Relaxed surfaces of In3Si23 (Pm-3n)

Miller indices refer to the conventional cell with roughly a = 10.2 Å. A slab's termination, or an adsorbate's site, needn't be the most stable one. Unless it was free, the lattice is the bulk crystal's, which may come from another functional.

A (100) slab (12 In and 92 Si atoms), relaxed in r2SCAN with the first 60 atoms held:
104
Lattice="10.1888 0 0 0 10.1888 0 0 0 34.7175" pbc="T T F"
In 5.094 2.547 12.264
Si 1.195 3.132 12.264
Si 8.994 3.132 12.264
Si 2.547 5.094 12.264
Si 7.642 5.094 12.264
Si 1.195 7.057 12.264
Si 8.994 7.057 12.264
In 5.094 7.642 12.264
Si 3.132 0 13.459
Si 7.057 0 13.459
Si 1.877 1.877 14.141
Si 8.312 1.877 14.141
Si 1.877 8.312 14.141
Si 8.312 8.312 14.141
Si 3.9 5.094 14.227
Si 6.289 5.094 14.227
Si 5.094 0 14.812
In 0 5.094 14.812
Si 0 1.195 15.396
Si 0 8.994 15.396
Si 3.217 3.217 15.482
Si 6.971 3.217 15.482
Si 3.217 6.971 15.482
Si 6.971 6.971 15.482
Si 5.094 1.963 16.164
Si 5.094 8.226 16.164
In 2.547 0 17.359
In 7.642 0 17.359
Si 0 2.547 17.359
Si 1.963 3.9 17.359
Si 8.226 3.9 17.359
Si 1.963 6.289 17.359
Si 8.226 6.289 17.359
Si 0 7.642 17.359
Si 5.094 1.963 18.554
Si 5.094 8.226 18.554
Si 3.217 3.217 19.236
Si 6.971 3.217 19.236
Si 3.217 6.971 19.236
Si 6.971 6.971 19.236
Si 0 1.195 19.322
Si 0 8.994 19.322
Si 5.094 0 19.906
In 0 5.094 19.906
Si 3.9 5.094 20.49
Si 6.289 5.094 20.49
Si 1.877 1.877 20.576
Si 8.312 1.877 20.576
Si 1.877 8.312 20.576
Si 8.312 8.312 20.576
Si 3.132 0 21.258
Si 7.057 0 21.258
In 5.094 2.547 22.453
Si 1.195 3.132 22.453
Si 8.994 3.132 22.453
Si 2.547 5.094 22.453
Si 7.642 5.094 22.453
Si 1.195 7.057 22.453
Si 8.994 7.057 22.453
In 5.094 7.642 22.453
Si 0 2.596 7.179
Si 0 7.593 7.179
Si 1.779 3.969 7.609
Si 8.41 3.969 7.609
Si 1.779 6.22 7.609
Si 8.41 6.22 7.609
Si 5.094 1.806 8.279
Si 5.094 8.383 8.279
Si 0 1.191 9.101
Si 3.366 3.128 9.095
Si 6.823 3.128 9.095
Si 3.366 7.061 9.095
Si 6.823 7.061 9.095
Si 0 8.998 9.101
In 0 5.094 9.587
Si 5.094 0 9.817
Si 3.91 5.094 10.323
Si 6.278 5.094 10.323
Si 1.867 1.862 10.388
Si 8.321 1.862 10.388
Si 1.867 8.326 10.388
Si 8.321 8.326 10.388
Si 3.113 0 11.103
Si 7.076 0 11.103
Si 3.096 0 23.661
Si 7.093 0 23.661
Si 1.758 1.851 24.372
Si 8.431 1.851 24.372
Si 3.904 5.094 24.365
Si 6.285 5.094 24.365
Si 1.758 8.338 24.372
Si 8.431 8.338 24.372
In 0 5.094 24.944
Si 5.094 0 25.033
Si 3.663 2.915 25.121
Si 6.525 2.915 25.121
Si 3.663 7.273 25.121
Si 6.525 7.273 25.121
Si 0 1.223 25.845
Si 0 8.966 25.845
Si 5.094 1.856 26.626
Si 5.094 8.333 26.626
In 2.521 0 27.2
In 7.668 0 27.2

A (111) slab (12 In and 92 Si atoms), relaxed in r2SCAN:
104
Lattice="14.4091 0 0 7.2045 12.4786 0 0 0 26.7249" pbc="T T F"
In 4.317 2.322 7.216
In 10.24 2.578 7.216
In 7.056 7.579 7.216
Si 0 0 7.742
Si 2.241 0.475 7.911
Si 12.877 1.703 7.911
Si 6.496 10.301 7.911
Si 14.228 5.363 8.3
Si 17.06 9.64 8.3
Si 11.94 9.954 8.3
Si 9.023 0.862 9.149
Si 3.439 4.234 9.149
Si 9.152 7.383 9.149
Si 14.231 3.176 9.174
Si 16.272 5.868 9.201
Si 11.355 7.931 9.201
Si 18.953 10.736 9.174
Si 10.044 11.045 9.174
Si 15.6 11.158 9.201
Si 11.394 0.599 9.386
Si 2.026 2.312 9.386
Si 8.193 9.568 9.386
Si 7.205 4.16 9.728
Si 13.074 6.54 9.991
Si 16.617 8.052 9.991
Si 13.536 10.364 9.991
Si 14.409 8.319 10.748
Si 7.978 2.181 10.8
Si 5.105 4.479 10.8
Si 8.531 5.818 10.8
Si 2.639 1.544 11.526
Si 11.752 1.514 11.526
Si 13.54 3.058 11.469
Si 7.222 9.421 11.526
Si 19.399 10.197 11.469
Si 10.287 11.702 11.469
In 16.421 5.052 11.938
Si 12.608 5.189 11.906
In 10.574 8.21 11.938
Si 18.02 8.325 11.906
Si 12.598 11.444 11.906
In 16.232 11.695 11.938
Si 6.349 1.134 12.24
Si 10.253 4.931 12.24
Si 5.012 6.414 12.24
Si 9.814 2.606 12.263
Si 4.555 2.676 12.263
Si 7.245 7.196 12.263
Si 15.219 2.092 12.903
Si 8.612 10.732 12.903
Si 19.397 12.134 12.903
Si 14.409 8.319 13.076
Si 0 0 13.649
Si 13.6 6.227 13.822
Si 16.626 8.664 13.822
Si 13.002 10.066 13.822
Si 7.164 1.123 14.462
Si 9.397 1.905 14.485
Si 4.156 3.388 14.485
Si 9.854 5.643 14.462
Si 4.595 5.713 14.462
Si 8.061 7.185 14.485
In 3.835 0.109 14.787
Si 16.21 3.13 14.819
In 12.397 3.267 14.787
In 5.381 9.103 14.787
Si 9.015 9.354 14.819
Si 18.002 12.473 14.819
Si 11.77 6.775 15.198
Si 17.066 6.805 15.198
Si 14.392 11.377 15.198
Si 15.278 5.261 15.256
Si 11.326 9.096 15.256
Si 16.623 10.601 15.256
Si 5.878 2.501 15.925
Si 9.304 3.84 15.925
Si 6.431 6.138 15.925
Si 0 0 15.977
Si 12.201 0.267 16.734
Si 1.335 1.779 16.734
Si 8.078 10.433 16.734
Si 7.205 4.16 16.996
Si 12.383 6.008 17.339
Si 17.424 7.72 17.339
Si 13.42 11.23 17.339
Si 3.054 0.388 17.524
Si 12.546 2.451 17.524
Si 6.013 9.64 17.524
Si 5.258 0.936 17.576
Si 10.97 4.085 17.576
Si 14.588 5.144 17.551
Si 5.386 7.457 17.576
Si 11.57 9.752 17.551
Si 17.07 10.061 17.551
Si 14.591 2.956 18.424
Si 9.674 10.843 18.424
Si 18.963 11.158 18.424
Si 15.941 6.616 18.813
Si 12.168 7.844 18.813
Si 15.118 10.497 18.813
Si 14.409 8.319 18.983
In 7.353 0.74 19.509
In 4.169 5.741 19.509
In 10.092 5.998 19.509
